Relaxed structures from a DFT study of one Kr atom on free-standing graphene with a six-atom hole (one ring)

They can include metastable forms, forms that only their symmetry keeps from distorting, and reference structures, such as a clean host or a free molecule. Many lattices were held, and may come from another functional. Learned potentials proposed many of the starting structures, and made any amorphous part.

A sheet (66 C and 1 Kr atoms), relaxed in r2SCAN+rVV10:
67
Lattice="14.7365 0 0 -7.3683 12.7622 0 0 0 14" pbc="T T F"
C 3.683 0.712 5.815
C 6.144 0.706 5.823
C 8.59 0.706 5.821
C 11.051 0.711 5.81
C 4.917 1.422 5.821
C 7.367 1.415 5.823
C 9.817 1.422 5.818
C 2.532 1.461 5.81
C 12.202 1.461 5.805
C 2.459 2.832 5.814
C 4.913 2.835 5.822
C 7.367 2.837 5.824
C 9.821 2.835 5.82
C 12.275 2.832 5.811
C -0.002 2.923 5.807
C -1.226 3.546 5.812
C 1.222 3.545 5.813
C 3.691 3.546 5.82
C 6.143 3.546 5.824
C 8.59 3.546 5.823
C 11.043 3.546 5.818
C -1.228 4.97 5.819
C 1.225 4.97 5.819
C 3.684 4.965 5.822
C 6.142 4.959 5.824
C 8.592 4.959 5.824
C 11.049 4.966 5.821
C -2.461 5.674 5.822
C -0.002 5.673 5.821
C 2.457 5.674 5.822
C 4.91 5.67 5.823
C 7.367 5.665 5.824
C 9.823 5.671 5.823
C -2.458 7.088 5.824
C -0.002 7.094 5.824
C 2.455 7.088 5.823
C 4.908 7.084 5.822
C 7.367 7.085 5.821
C 9.826 7.085 5.823
C -3.684 7.793 5.823
C -1.227 7.799 5.824
C 1.223 7.799 5.824
C 3.681 7.793 5.821
C 6.14 7.788 5.819
C 8.593 7.789 5.82
C -3.678 9.213 5.821
C -1.225 9.212 5.824
C 1.222 9.212 5.823
C 3.674 9.212 5.818
C 6.142 9.212 5.812
C 8.591 9.213 5.814
C 7.366 9.835 5.808
C -4.91 9.927 5.815
C -2.456 9.923 5.822
C -0.002 9.921 5.824
C 2.452 9.923 5.82
C 4.906 9.926 5.811
C -4.837 11.298 5.811
C -2.451 11.337 5.821
C -0.001 11.343 5.823
C 2.448 11.337 5.818
C 4.834 11.297 5.805
C -3.685 12.047 5.816
C 3.683 12.046 5.81
C -1.225 12.052 5.823
C 1.222 12.052 5.821
Kr 14.693 0.013 8.195

A sheet (66 C and 1 Kr atoms), relaxed in r2SCAN+rVV10:
67
Lattice="14.7365 0 0 -7.3683 12.7622 0 0 0 14" pbc="T T F"
Kr 7.373 12.747 5.798
C 3.682 0.712 8.197
C 6.142 0.707 8.189
C 8.589 0.707 8.188
C 11.05 0.712 8.195
C 4.916 1.422 8.191
C 7.366 1.415 8.187
C 9.815 1.422 8.19
C 2.53 1.461 8.2
C 12.201 1.46 8.199
C 2.457 2.832 8.197
C 4.912 2.836 8.19
C 7.366 2.838 8.187
C 9.82 2.836 8.189
C 12.274 2.832 8.196
C -0.002 2.923 8.199
C -1.227 3.546 8.196
C 1.221 3.546 8.196
C 3.69 3.547 8.191
C 6.142 3.546 8.187
C 8.589 3.546 8.187
C 11.042 3.546 8.19
C -1.229 4.97 8.191
C 1.224 4.97 8.191
C 3.683 4.966 8.189
C 6.141 4.96 8.187
C 8.591 4.96 8.187
C 11.048 4.966 8.188
C -2.462 5.674 8.188
C -0.003 5.673 8.189
C 2.456 5.674 8.189
C 4.909 5.671 8.188
C 7.366 5.665 8.187
C 9.822 5.671 8.188
C -2.459 7.088 8.188
C -0.003 7.094 8.187
C 2.454 7.088 8.188
C 4.907 7.085 8.189
C 7.366 7.086 8.19
C 9.825 7.085 8.189
C -3.685 7.793 8.189
C -1.228 7.799 8.187
C 1.222 7.799 8.187
C 3.679 7.793 8.189
C 6.139 7.789 8.191
C 8.592 7.789 8.191
C -3.679 9.213 8.191
C -1.226 9.213 8.187
C 1.221 9.213 8.187
C 3.673 9.212 8.191
C 6.142 9.213 8.197
C 8.59 9.213 8.198
C 7.365 9.836 8.202
C -4.911 9.927 8.198
C -2.457 9.923 8.19
C -0.003 9.921 8.187
C 2.451 9.923 8.189
C 4.905 9.927 8.196
C -4.838 11.298 8.202
C -2.452 11.337 8.191
C -0.003 11.343 8.187
C 2.447 11.337 8.19
C 4.832 11.298 8.2
C -3.687 12.047 8.198
C 3.681 12.047 8.196
C -1.226 12.052 8.189
C 1.22 12.052 8.188
